Relaxed structures from a DFT study of the reaction O-H* + SiMe3(NMe2) + NH3 → O-SiMe3* + HNMe2 + NH3 (first ligand exchange) on α-cristobalite SiO2(101) with 4.9 single silanols per nm²

They can include metastable forms and reference structures, such as a clean host or a free molecule. Learned potentials proposed many of the starting structures, and made any amorphous part.

A slab (C5H34N2O64Si33), relaxed in r2SCAN+rVV10 with the first 40 atoms held:
138
Lattice="12.8567 0 0 -2.0524 12.6918 0 0 0 27.5" pbc="T T F"
H 7.08 2.814 6
H 3.353 5.987 6
H -0.375 9.16 6
H 8.755 12.333 6
H 1.73 0.184 6.474
H 10.859 3.357 6.474
H 7.132 6.53 6.474
H 3.405 9.703 6.474
O 5.86 1.102 7.332
O 2.133 4.275 7.332
O 11.262 7.448 7.332
O 7.535 10.621 7.332
Si 6.589 2.542 7.355
Si 2.862 5.715 7.355
Si -0.866 8.888 7.355
Si 8.264 12.061 7.355
Si 2.254 0.295 7.843
O 9.267 0.518 7.773
Si 11.383 3.467 7.843
O 5.539 3.691 7.773
Si 7.656 6.64 7.843
O 1.812 6.864 7.773
Si 3.929 9.813 7.843
O 10.941 10.037 7.773
O 0 2.816 7.898
O 9.129 5.989 7.898
O 5.402 9.162 7.898
O 1.675 12.335 7.898
Si 5.232 0.017 8.345
O 2.383 1.84 8.29
Si 1.505 3.19 8.345
O 11.512 5.013 8.29
Si 10.634 6.363 8.345
O 7.785 8.186 8.29
Si 6.907 9.536 8.345
O 4.058 11.358 8.29
O 7.806 2.577 8.414
O 4.078 5.75 8.414
O 0.351 8.923 8.414
O 9.481 12.096 8.414
Si 1.65 8.064 8.85
Si 9.109 1.721 8.853
O 10.407 2.68 8.863
Si 5.377 4.893 8.856
O 6.68 5.848 8.863
O 2.952 9.02 8.865
Si 10.778 11.238 8.853
O -0.774 12.19 8.864
O 5.216 0.626 9.846
O 1.523 3.854 9.806
O 10.666 7.009 9.821
O 6.935 10.179 9.821
O 1.452 7.474 10.341
O 10.561 10.668 10.35
O 8.95 1.159 10.36
O 5.193 4.335 10.362
O 0.118 2.152 11.228
Si 0.856 3.595 11.243
O 9.167 5.361 11.211
Si 9.975 6.765 11.249
O 5.434 8.544 11.228
Si 4.58 0.439 11.323
Si 6.246 9.947 11.254
O 1.707 11.734 11.362
O -0.204 4.775 11.56
O 8.966 7.98 11.574
O 5.249 11.172 11.574
O 3.607 1.681 11.667
Si 9.419 1.394 11.895
Si 5.652 4.564 11.9
Si 1.909 7.69 11.878
Si 11.048 10.858 11.883
O 3.385 7.089 12.139
O -0.351 10.21 12.099
O 10.893 0.806 12.18
O 7.121 3.95 12.166
O 9.51 2.964 12.264
O 5.783 6.138 12.257
O 2.015 9.249 12.262
O -1.676 12.419 12.276
O 5.779 0.438 12.418
Si 12.456 1.137 12.39
O 2.017 3.681 12.352
Si 8.669 4.335 12.368
O 11.12 6.755 12.393
Si 4.924 7.499 12.364
O 7.399 9.946 12.388
Si 1.184 10.632 12.432
Si -0.412 5.884 12.722
Si 8.722 9.084 12.734
Si 5.063 12.277 12.747
O 8.358 0.616 12.833
Si 3.317 2.818 12.8
O 0.856 6.887 12.817
O 9.986 10.087 12.841
O 4.603 3.812 12.869
O -0.117 1.837 13.836
O 8.912 5.048 13.821
O 5.124 8.205 13.826
O 1.404 11.236 13.904
H 0.811 1.835 14.128
H 9.823 5.008 14.146
O -0.73 5.137 14.138
H 6.037 8.229 14.148
O 8.373 8.322 14.135
O 2.902 2.197 14.22
H -0.393 4.238 14.239
H 8.654 7.401 14.204
H 4.806 10.582 14.166
O 4.919 11.539 14.188
H -0.974 8.634 14.319
H 1.317 10.63 14.718
H 3.621 1.698 14.753
H 4.837 0.002 14.973
H 1.4 7.904 15.1
H 5.734 1.346 15.175
H -0.946 11.711 15.189
N 4.851 0.915 15.421
C -1.211 8.425 15.365
H 2.953 8.705 15.354
H 10.558 8.478 15.461
H -0.902 7.403 15.591
C 1.979 8.496 15.808
N 1.288 9.752 16.111
C -1.149 11.372 16.208
H 10.624 11.353 16.343
H 4.861 0.771 16.423
Si -0.441 9.673 16.503
H 3.053 10.819 16.541
H 2.153 7.891 16.708
H -0.751 12.125 16.893
C 2.097 10.57 17.014
H 1.575 11.501 17.246
H 2.313 10.053 17.958
C -0.677 9.163 18.287
H -0.209 8.197 18.492
H 11.116 9.066 18.518
H -0.257 9.893 18.983

A slab (C5H34N2O64Si33), relaxed in r2SCAN+rVV10 with the first 40 atoms held:
138
Lattice="12.8567 0 0 -2.0524 12.6918 0 0 0 27.5" pbc="T T F"
H 7.08 2.814 6
H 3.353 5.987 6
H -0.375 9.16 6
H 8.755 12.333 6
H 1.73 0.184 6.474
H 10.859 3.357 6.474
H 7.132 6.53 6.474
H 3.405 9.703 6.474
O 5.86 1.102 7.332
O 2.133 4.275 7.332
O 11.262 7.448 7.332
O 7.535 10.621 7.332
Si 6.589 2.542 7.355
Si 2.862 5.715 7.355
Si -0.866 8.888 7.355
Si 8.264 12.061 7.355
Si 2.254 0.295 7.843
O 9.267 0.518 7.773
Si 11.383 3.467 7.843
O 5.539 3.691 7.773
Si 7.656 6.64 7.843
O 1.812 6.864 7.773
Si 3.929 9.813 7.843
O 10.941 10.037 7.773
O 0 2.816 7.898
O 9.129 5.989 7.898
O 5.402 9.162 7.898
O 1.675 12.335 7.898
Si 5.232 0.017 8.345
O 2.383 1.84 8.29
Si 1.505 3.19 8.345
O 11.512 5.013 8.29
Si 10.634 6.363 8.345
O 7.785 8.186 8.29
Si 6.907 9.536 8.345
O 4.058 11.358 8.29
O 7.806 2.577 8.414
O 4.078 5.75 8.414
O 0.351 8.923 8.414
O 9.481 12.096 8.414
Si 10.779 11.239 8.848
Si 9.109 1.719 8.852
O 10.406 2.68 8.862
Si 5.376 4.891 8.854
O 6.68 5.847 8.864
Si 1.651 8.065 8.85
O 2.953 9.02 8.865
O -0.774 12.192 8.864
O 5.235 0.637 9.84
O 1.538 3.858 9.804
O 10.623 6.997 9.836
O 6.942 10.186 9.815
O 8.956 1.125 10.347
O 1.455 7.482 10.345
O 10.574 10.664 10.343
O 5.179 4.321 10.353
O 0.116 2.164 11.209
Si 0.876 3.594 11.241
O 5.507 8.506 11.23
Si 4.611 0.424 11.318
O 9.2 5.353 11.306
Si 9.996 6.759 11.303
Si 6.277 9.931 11.253
O 1.762 11.706 11.328
O -0.169 4.781 11.569
O 5.247 11.125 11.588
O 3.619 1.645 11.676
O 8.991 7.966 11.692
Si 9.447 1.351 11.876
Si 5.673 4.518 11.884
Si 1.949 7.683 11.872
Si -1.751 10.879 11.856
O 10.925 0.758 12.146
O 7.135 3.872 12.1
O 3.428 7.074 12.091
O -0.304 10.206 12.059
O 9.539 2.919 12.232
O -1.601 12.441 12.23
O 5.818 6.088 12.253
Si 4.97 7.455 12.346
O 2.061 9.238 12.276
O 5.814 0.427 12.409
Si 12.479 1.129 12.362
O 2.036 3.648 12.353
Si 8.669 4.269 12.394
O 11.183 6.766 12.403
O 7.448 9.974 12.366
Si 1.228 10.624 12.411
Si -0.36 5.884 12.739
Si 5.085 12.25 12.745
O 8.4 0.565 12.825
Si 3.336 2.789 12.802
O 0.916 6.879 12.83
Si 8.779 9.149 12.768
O 10.045 10.148 12.845
O 4.628 3.774 12.865
O -0.111 1.813 13.818
O 5.155 8.149 13.818
O 8.793 4.856 13.899
O 1.43 11.263 13.869
H 0.813 1.807 14.121
O 2.928 2.175 14.229
H -0.382 4.215 14.226
O -0.648 5.14 14.158
H 9.674 5.084 14.216
H 6.046 8.087 14.184
O 8.497 8.476 14.23
H 4.794 10.566 14.161
O 4.934 11.52 14.193
H -0.889 8.556 14.36
H 1.365 10.67 14.689
H 3.669 1.721 14.76
H 5.119 0.144 14.993
H 8.652 9.043 14.987
H 5.818 1.611 15.085
H 1.588 7.948 15.12
H -1.029 11.572 15.127
H 3.092 8.84 15.342
N 5.024 1.067 15.407
C -1.036 8.318 15.416
H -0.597 7.337 15.609
H 10.744 8.215 15.571
C 2.138 8.583 15.812
N 1.381 9.804 16.103
C -1.142 11.288 16.176
H 5.121 0.968 16.409
H 10.645 11.242 16.397
Si -0.334 9.641 16.513
H 3.103 10.951 16.482
H 2.358 8.004 16.72
H -0.727 12.097 16.781
C 2.156 10.691 16.969
H 1.603 11.614 17.155
H 2.393 10.226 17.935
C -0.527 9.178 18.316
H -0.005 8.246 18.547
H 11.276 9.033 18.567
H -0.138 9.953 18.98

A slab (C5H34N2O64Si33), relaxed in r2SCAN+rVV10 with the first 40 atoms held:
138
Lattice="12.8567 0 0 -2.0524 12.6918 0 0 0 27.5" pbc="T T F"
H 7.08 2.814 6
H 3.353 5.987 6
H -0.375 9.16 6
H 8.755 12.333 6
H 1.73 0.184 6.474
H 10.859 3.357 6.474
H 7.132 6.53 6.474
H 3.405 9.703 6.474
O 5.86 1.102 7.332
O 2.133 4.275 7.332
O 11.262 7.448 7.332
O 7.535 10.621 7.332
Si 6.589 2.542 7.355
Si 2.862 5.715 7.355
Si -0.866 8.888 7.355
Si 8.264 12.061 7.355
Si 2.254 0.295 7.843
O 9.267 0.518 7.773
Si 11.383 3.467 7.843
O 5.539 3.691 7.773
Si 7.656 6.64 7.843
O 1.812 6.864 7.773
Si 3.929 9.813 7.843
O 10.941 10.037 7.773
O 0 2.816 7.898
O 9.129 5.989 7.898
O 5.402 9.162 7.898
O 1.675 12.335 7.898
Si 5.232 0.017 8.345
O 2.383 1.84 8.29
Si 1.505 3.19 8.345
O 11.512 5.013 8.29
Si 10.634 6.363 8.345
O 7.785 8.186 8.29
Si 6.907 9.536 8.345
O 4.058 11.358 8.29
O 7.806 2.577 8.414
O 4.078 5.75 8.414
O 0.351 8.923 8.414
O 9.481 12.096 8.414
Si 9.106 1.721 8.851
O 10.408 2.677 8.862
Si 5.377 4.891 8.854
O 6.679 5.847 8.864
Si 1.649 8.066 8.852
O 2.955 9.016 8.866
Si 10.778 11.238 8.851
O -0.774 12.19 8.864
O 5.271 0.646 9.827
O 1.542 3.83 9.823
O 10.667 7.005 9.823
O 6.902 10.156 9.838
O 10.557 10.671 10.347
O 8.928 1.153 10.351
O 5.186 4.315 10.352
O 1.433 7.506 10.352
O 0.105 2.129 11.212
O 9.189 5.341 11.213
O 1.767 11.646 11.213
Si 4.606 0.372 11.267
Si 0.877 3.552 11.26
Si 9.991 6.747 11.259
O 5.485 8.514 11.324
Si 6.267 9.935 11.304
O 3.573 1.575 11.59
O -0.161 4.744 11.597
O 8.982 7.956 11.604
O 5.265 11.146 11.662
Si 9.41 1.373 11.882
Si 5.657 4.506 11.892
Si 1.914 7.68 11.887
Si 11.067 10.858 11.871
O -0.318 10.23 12.049
O 10.88 0.755 12.126
O 7.138 3.911 12.127
O 3.384 7.054 12.092
O 9.536 2.942 12.254
O 5.758 6.069 12.286
O 2.029 9.231 12.33
O -1.661 12.417 12.275
O 5.751 0.396 12.405
Si 12.429 1.113 12.364
O 2.031 3.565 12.393
Si 8.68 4.305 12.358
O 11.148 6.736 12.392
Si 4.917 7.441 12.4
O 7.454 9.944 12.403
Si 1.216 10.633 12.359
Si 3.35 2.691 12.742
Si -0.391 5.865 12.741
O 8.357 0.616 12.835
O 4.616 3.695 12.831
O 0.879 6.862 12.829
Si 8.766 9.072 12.759
O 10.04 10.067 12.841
Si 5.054 12.287 12.805
O -0.197 1.829 13.814
O 8.898 5.014 13.815
O 1.413 11.378 13.783
O 5.007 8.059 13.906
H 3.35 1.043 14.247
H 0.7 1.749 14.169
O 3.013 1.944 14.152
H 9.798 4.962 14.166
O -0.722 5.135 14.161
H 8.689 7.405 14.247
H 5.883 8.311 14.222
O 8.472 8.343 14.183
H -0.417 4.224 14.259
O 4.933 11.662 14.286
H 1.995 10.907 14.448
H 4.133 11.167 14.518
H -0.901 9.228 14.69
H -0.712 11.814 14.952
H 0.032 7.771 15.054
H 3.35 9.099 15.085
H 10.571 11.133 15.386
C -0.625 8.533 15.483
N 2.879 9.89 15.519
H 11.317 8.022 15.825
C -1.409 11.653 15.778
H 1.962 9.582 15.876
H -1.744 12.63 16.137
H 3.43 10.159 16.328
N 0.073 9.225 16.562
H 1.226 7.552 17.119
H 1.515 12.034 17.064
Si -0.593 10.73 17.173
C 0.537 8.277 17.568
C 0.828 11.735 17.86
H -0.286 7.707 18.024
H 10.199 9.774 18.166
H 0.46 12.647 18.335
H 1.071 8.795 18.367
C 11.018 10.4 18.532
H 1.402 11.19 18.614
H 10.58 11.333 18.895
H -1.391 9.892 19.389

A slab (C5H34N2O64Si33), relaxed in r2SCAN+rVV10 with the first 40 atoms held:
138
Lattice="12.8567 0 0 -2.0524 12.6918 0 0 0 27.5" pbc="T T F"
H 7.08 2.814 6
H 3.353 5.987 6
H -0.375 9.16 6
H 8.755 12.333 6
H 1.73 0.184 6.474
H 10.859 3.357 6.474
H 7.132 6.53 6.474
H 3.405 9.703 6.474
O 5.86 1.102 7.332
O 2.133 4.275 7.332
O 11.262 7.448 7.332
O 7.535 10.621 7.332
Si 6.589 2.542 7.355
Si 2.862 5.715 7.355
Si -0.866 8.888 7.355
Si 8.264 12.061 7.355
Si 2.254 0.294 7.843
O 9.266 0.518 7.774
Si 11.383 3.467 7.843
O 5.539 3.691 7.774
Si 7.656 6.64 7.843
O 1.812 6.864 7.774
Si 3.929 9.813 7.843
O 10.942 10.037 7.774
O 0 2.816 7.898
O 9.129 5.989 7.898
O 5.402 9.162 7.898
O 1.675 12.335 7.898
Si 5.232 0.017 8.345
O 2.383 1.84 8.29
Si 1.505 3.19 8.345
O 11.512 5.013 8.29
Si 10.634 6.363 8.345
O 7.785 8.186 8.29
Si 6.907 9.536 8.345
O 4.058 11.358 8.29
O 7.806 2.577 8.414
O 4.078 5.75 8.414
O 0.351 8.923 8.414
O 9.48 12.096 8.414
Si 1.65 8.065 8.85
Si 9.109 1.72 8.853
O 10.407 2.679 8.863
Si 5.377 4.893 8.856
O 6.68 5.848 8.863
O 2.952 9.02 8.865
Si 10.778 11.238 8.853
O -0.774 12.19 8.865
O 5.214 0.621 9.848
O 1.522 3.856 9.806
O 10.665 7.01 9.821
O 6.935 10.181 9.82
O 1.456 7.473 10.341
O 10.559 10.667 10.348
O 8.952 1.157 10.36
O 5.193 4.334 10.362
O 0.123 2.151 11.228
Si 0.858 3.595 11.243
O 9.17 5.362 11.215
O 5.435 8.547 11.225
Si 4.582 0.441 11.328
Si 9.976 6.766 11.25
Si 6.247 9.949 11.253
O 1.706 11.739 11.379
O -0.206 4.773 11.563
O 8.966 7.981 11.576
O 5.249 11.173 11.576
O 3.612 1.686 11.668
Si 9.423 1.392 11.895
Si 5.655 4.565 11.899
Si 1.914 7.689 11.877
Si 11.05 10.857 11.881
O 3.39 7.09 12.142
O -0.35 10.205 12.092
O 10.897 0.806 12.18
O 7.124 3.95 12.163
O 9.513 2.963 12.262
O 5.79 6.14 12.251
O 2.018 9.248 12.26
O -1.671 12.416 12.273
O 5.783 0.443 12.421
Si 12.462 1.135 12.39
O 2.02 3.684 12.351
Si 8.671 4.332 12.369
O 11.123 6.758 12.393
Si 4.93 7.5 12.361
O 7.4 9.948 12.387
Si 1.182 10.627 12.438
Si -0.411 5.885 12.721
Si 8.722 9.087 12.734
Si 5.065 12.278 12.749
O 8.364 0.614 12.834
Si 3.32 2.824 12.8
O 0.859 6.885 12.813
O 9.987 10.088 12.84
O 4.604 3.82 12.868
O -0.109 1.831 13.836
O 8.913 5.04 13.824
O 5.139 8.204 13.824
O 1.391 11.213 13.92
H 0.822 1.834 14.124
H 9.824 5 14.147
O -0.729 5.145 14.14
H 6.052 8.219 14.144
O 8.372 8.329 14.137
O 2.906 2.204 14.22
H -0.385 4.249 14.248
H 8.671 7.415 14.219
H 4.836 10.58 14.17
O 4.914 11.541 14.189
H -0.986 8.691 14.35
H 1.337 10.584 14.72
H 3.62 1.696 14.753
H 2.729 12.668 14.978
H 1.388 7.835 15.062
H 5.724 1.279 15.249
H 2.965 8.609 15.239
N 4.811 0.882 15.441
C -1.204 8.446 15.393
H -0.866 11.724 15.382
H 10.572 8.538 15.522
H -0.931 7.403 15.565
C 2.014 8.409 15.742
N 1.361 9.672 16.099
H 4.761 0.723 16.439
C -1.027 11.338 16.392
H 3.154 10.715 16.47
H 2.228 7.792 16.626
Si -0.35 9.609 16.563
H 10.753 11.336 16.58
C 2.223 10.453 16.984
H -0.579 12.045 17.095
H 1.723 11.377 17.279
H 2.486 9.9 17.896
C -0.519 9.007 18.325
H -0.084 8.012 18.448
H 11.285 8.941 18.611
H -0.029 9.677 19.036

A slab (C3H24O64Si33), relaxed in r2SCAN+rVV10 with the first 40 atoms held:
124
Lattice="12.8567 0 0 -2.0524 12.6918 0 0 0 27.5" pbc="T T F"
H 7.08 2.814 6
H 3.353 5.987 6
H -0.375 9.16 6
H 8.755 12.333 6
H 1.73 0.184 6.474
H 10.859 3.357 6.474
H 7.132 6.53 6.474
H 3.405 9.703 6.474
O 5.86 1.102 7.332
O 2.133 4.275 7.332
O 11.262 7.448 7.332
O 7.535 10.621 7.332
Si 6.589 2.542 7.355
Si 2.862 5.715 7.355
Si -0.866 8.888 7.355
Si 8.264 12.061 7.355
Si 2.254 0.295 7.843
O 9.267 0.518 7.773
Si 11.383 3.467 7.843
O 5.539 3.691 7.773
Si 7.656 6.64 7.843
O 1.812 6.864 7.773
Si 3.929 9.813 7.843
O 10.941 10.037 7.773
O 0 2.816 7.898
O 9.129 5.989 7.898
O 5.402 9.162 7.898
O 1.675 12.335 7.898
Si 5.232 0.017 8.345
O 2.383 1.84 8.29
Si 1.505 3.19 8.345
O 11.512 5.013 8.29
Si 10.634 6.363 8.345
O 7.785 8.186 8.29
Si 6.907 9.536 8.345
O 4.058 11.358 8.29
O 7.806 2.577 8.414
O 4.078 5.75 8.414
O 0.351 8.923 8.414
O 9.481 12.096 8.414
Si 9.107 1.722 8.849
O 10.408 2.677 8.863
Si 5.377 4.89 8.852
O 6.679 5.848 8.863
Si 1.65 8.064 8.854
O 2.952 9.02 8.864
Si 10.78 11.238 8.854
O -0.774 12.194 8.864
O 5.253 0.66 9.821
O 1.526 3.832 9.823
O 10.661 7.012 9.819
O 6.895 10.166 9.833
O 5.189 4.296 10.342
O 8.929 1.157 10.351
O 1.456 7.493 10.354
O 10.588 10.676 10.358
O 0.053 2.185 11.241
O 9.149 5.388 11.219
O 1.726 11.695 11.232
Si 4.567 0.42 11.255
Si 0.846 3.598 11.261
Si 9.966 6.787 11.25
O 5.431 8.559 11.315
Si 6.234 9.965 11.292
O 3.545 1.631 11.572
O -0.169 4.811 11.584
O 8.968 8.014 11.567
O 5.248 11.201 11.624
Si 9.389 1.408 11.883
Si 5.648 4.528 11.879
Si 1.915 7.702 11.895
Si 11.05 10.892 11.897
O 10.847 0.783 12.174
O 9.522 2.98 12.229
O 7.122 3.928 12.15
O 5.76 6.099 12.214
O 3.378 7.083 12.155
O -0.335 10.287 12.152
O 2.033 9.271 12.264
O -1.692 12.459 12.273
O 5.713 0.446 12.393
Si 12.399 1.152 12.388
O 2 3.611 12.396
Si 8.663 4.34 12.362
O 11.115 6.782 12.389
Si 4.923 7.468 12.409
O 7.416 9.983 12.398
Si 1.216 10.655 12.373
Si 3.325 2.743 12.732
Si -0.415 5.923 12.738
Si 8.731 9.109 12.739
O 8.312 0.671 12.833
O 4.593 3.742 12.825
O 0.847 6.929 12.836
O 9.999 10.109 12.846
Si 5.014 12.328 12.767
O -0.216 1.844 13.847
O 8.9 5.029 13.823
O 1.458 11.348 13.834
O 5.122 8.046 13.91
O 2.992 1.993 14.141
O -0.766 5.183 14.147
O 8.399 8.346 14.139
H 3.319 1.091 14.244
H 0.693 1.807 14.176
H 9.81 4.996 14.151
H 8.701 7.435 14.234
H 6.032 8.188 14.199
H 2.351 11.244 14.188
O 4.774 11.646 14.2
H -0.409 4.298 14.285
H 7.722 12.031 14.92
H 7.44 10.362 15.432
H 7.63 1.532 15.716
C 7.234 11.407 15.673
Si 5.41 11.756 15.742
H 6.065 1.018 16.349
H 4.604 9.495 16.293
C 7.135 0.793 16.351
H 7.705 11.621 16.636
C 4.494 10.486 16.74
H 3.425 10.712 16.79
H 7.501 0.933 17.37
H 4.867 10.441 17.765

A slab (C3H24O64Si33), relaxed in r2SCAN+rVV10 with the first 40 atoms held:
124
Lattice="12.8567 0 0 -2.0524 12.6918 0 0 0 27.5" pbc="T T F"
H 7.08 2.814 6
H 3.353 5.987 6
H -0.375 9.16 6
H 8.755 12.333 6
H 1.73 0.184 6.474
H 10.859 3.357 6.474
H 7.132 6.53 6.474
H 3.405 9.703 6.474
O 5.86 1.102 7.332
O 2.133 4.275 7.332
O 11.262 7.448 7.332
O 7.535 10.621 7.332
Si 6.589 2.542 7.355
Si 2.862 5.715 7.355
Si -0.866 8.888 7.355
Si 8.264 12.061 7.355
Si 2.254 0.294 7.843
O 9.266 0.518 7.774
Si 11.383 3.467 7.843
O 5.539 3.691 7.774
Si 7.656 6.64 7.843
O 1.812 6.864 7.774
Si 3.929 9.813 7.843
O 10.942 10.037 7.774
O 0 2.816 7.898
O 9.129 5.989 7.898
O 5.402 9.162 7.898
O 1.675 12.335 7.898
Si 5.232 0.017 8.345
O 2.383 1.84 8.29
Si 1.505 3.19 8.345
O 11.512 5.013 8.29
Si 10.634 6.363 8.345
O 7.785 8.186 8.29
Si 6.907 9.536 8.345
O 4.058 11.358 8.29
O 7.806 2.577 8.414
O 4.078 5.75 8.414
O 0.351 8.923 8.414
O 9.48 12.096 8.414
Si 10.774 11.237 8.848
Si 9.108 1.719 8.853
O 10.408 2.677 8.864
Si 5.378 4.894 8.853
O 6.681 5.848 8.863
Si 1.65 8.065 8.853
O 2.952 9.02 8.864
O -0.775 12.188 8.866
O 5.255 0.63 9.84
O 1.526 3.821 9.83
O 10.666 7.009 9.821
O 6.93 10.182 9.821
O 10.525 10.654 10.332
O 8.935 1.149 10.354
O 5.193 4.333 10.358
O 1.46 7.488 10.351
O 9.221 5.328 11.219
O 5.473 8.52 11.231
Si 4.608 0.401 11.3
O 0.107 2.137 11.261
Si 0.87 3.564 11.278
Si 9.995 6.749 11.258
Si 6.264 9.935 11.264
O 1.734 11.699 11.292
O 3.618 1.636 11.63
O -0.154 4.765 11.624
O 8.964 7.942 11.597
O 5.251 11.14 11.612
Si 9.414 1.358 11.888
Si 5.683 4.55 11.888
Si 1.936 7.699 11.884
Si 11.049 10.825 11.851
O -0.342 10.171 11.989
O 10.884 0.74 12.138
O 7.152 3.932 12.124
O 3.41 7.092 12.126
O 9.535 2.925 12.264
O 5.798 6.115 12.27
O 2.042 9.26 12.277
O -1.659 12.383 12.251
O 5.767 0.402 12.429
Si 12.438 1.082 12.384
O 2.032 3.595 12.404
Si 8.7 4.3 12.366
O 11.154 6.767 12.389
Si 4.952 7.486 12.37
O 7.429 9.937 12.386
Si 1.168 10.62 12.361
Si 8.739 9.064 12.746
O 8.352 0.595 12.832
Si 3.374 2.766 12.762
O 4.635 3.774 12.845
Si -0.382 5.908 12.75
O 0.891 6.902 12.832
O 10.021 10.047 12.832
Si 5.058 12.253 12.78
O 8.919 5.001 13.823
O 5.147 8.19 13.83
O 1.266 11.274 13.822
O -0.179 1.73 13.86
H 0.733 1.705 14.179
O 3.037 2.082 14.202
H 9.813 4.934 14.185
O -0.732 5.222 14.186
H 6.048 8.182 14.181
O 8.395 8.339 14.163
H 4.861 10.577 14.236
O 4.898 11.54 14.225
H 8.727 7.443 14.292
H -0.28 4.404 14.414
H 3.633 1.396 14.519
H 1.328 8.395 15.113
H -1.258 10.049 15.171
H 2.898 9.15 15.382
Si 1.076 10.84 15.418
H -1.218 11.765 15.567
C 1.847 9.169 15.684
C -0.748 10.801 15.778
H 2.95 12.327 16.018
H 3.447 0.408 16.414
C 1.944 12.155 16.41
H 1.799 8.886 16.738
H -0.94 10.563 16.828
H 2.046 11.85 17.454

A slab (C3H24O64Si33), relaxed in r2SCAN+rVV10 with the first 40 atoms held:
124
Lattice="12.8567 0 0 -2.0524 12.6918 0 0 0 27.5" pbc="T T F"
H 7.08 2.814 6
H 3.353 5.987 6
H -0.375 9.16 6
H 8.755 12.333 6
H 1.73 0.184 6.474
H 10.859 3.357 6.474
H 7.132 6.53 6.474
H 3.405 9.703 6.474
O 5.86 1.102 7.332
O 2.133 4.275 7.332
O 11.262 7.448 7.332
O 7.535 10.621 7.332
Si 6.589 2.542 7.355
Si 2.862 5.715 7.355
Si -0.866 8.888 7.355
Si 8.264 12.061 7.355
Si 2.254 0.295 7.843
O 9.267 0.518 7.773
Si 11.383 3.467 7.843
O 5.539 3.691 7.773
Si 7.656 6.64 7.843
O 1.812 6.864 7.773
Si 3.929 9.813 7.843
O 10.941 10.037 7.773
O 0 2.816 7.898
O 9.129 5.989 7.898
O 5.402 9.162 7.898
O 1.675 12.335 7.898
Si 5.232 0.017 8.345
O 2.383 1.84 8.29
Si 1.505 3.19 8.345
O 11.512 5.013 8.29
Si 10.634 6.363 8.345
O 7.785 8.186 8.29
Si 6.907 9.536 8.345
O 4.058 11.358 8.29
O 7.806 2.577 8.414
O 4.078 5.75 8.414
O 0.351 8.923 8.414
O 9.481 12.096 8.414
Si 10.777 11.239 8.845
Si 9.108 1.72 8.85
O 10.408 2.677 8.863
Si 5.378 4.893 8.855
O 6.681 5.847 8.863
Si 1.647 8.064 8.851
O 2.952 9.018 8.866
O -0.772 12.189 8.865
O 5.242 0.618 9.847
O 1.547 3.842 9.817
O 10.647 7.008 9.824
O 6.95 10.16 9.829
O 8.944 1.138 10.347
O 1.42 7.491 10.343
O 10.549 10.66 10.331
O 5.191 4.333 10.359
O 0.154 2.125 11.212
Si 4.646 0.389 11.328
Si 0.895 3.562 11.258
O 9.234 5.344 11.267
Si 10.012 6.763 11.284
O 5.482 8.524 11.272
Si 6.306 9.918 11.284
O 1.816 11.661 11.372
O -0.155 4.735 11.61
O 5.303 11.142 11.607
O 3.631 1.594 11.682
O 8.999 7.962 11.654
Si 11.093 10.843 11.841
Si 9.462 1.359 11.867
Si 5.697 4.531 11.887
Si 1.944 7.638 11.866
O 3.424 7.016 12
O -0.305 10.161 11.973
O 10.934 0.74 12.097
O 7.165 3.898 12.091
O 9.567 2.924 12.236
O -1.59 12.401 12.233
Si 12.486 1.089 12.348
O 5.808 6.091 12.296
O 2.061 9.191 12.315
O 5.835 0.417 12.424
O 2.058 3.594 12.38
Si 8.705 4.283 12.376
O 11.202 6.767 12.379
Si 4.939 7.449 12.362
O 7.462 9.917 12.41
Si 1.206 10.561 12.381
O 8.426 0.585 12.835
Si 3.383 2.761 12.78
Si -0.367 5.868 12.75
O 0.93 6.833 12.836
Si 8.805 9.097 12.801
O 10.065 10.108 12.84
Si 5.121 12.256 12.764
O 4.661 3.745 12.852
O -0.149 1.768 13.815
O 8.845 4.912 13.865
O 5.11 8.052 13.86
O 1.293 11.219 13.871
H 4.922 8.986 14.005
H 0.756 1.741 14.155
O 3.007 2.132 14.233
H 9.739 5.072 14.192
O -0.722 5.16 14.171
O 4.962 11.487 14.169
H -0.404 4.261 14.308
O 8.696 8.465 14.284
H 8.038 7.78 14.429
H 0.917 10.707 14.591
H 3.642 1.545 14.656
H 5.751 1.337 15.382
H 2.562 12.668 15.577
H 8.761 0.851 15.766
Si 4.872 11.892 15.78
C 5.533 0.433 15.959
H 7.314 11.919 16.093
H 3.558 9.867 16.318
C 6.499 12.615 16.304
H 5.286 9.574 16.531
C 4.491 10.31 16.675
H 5.369 0.731 16.996
H 8.566 0.144 17.374
H 4.388 10.476 17.75
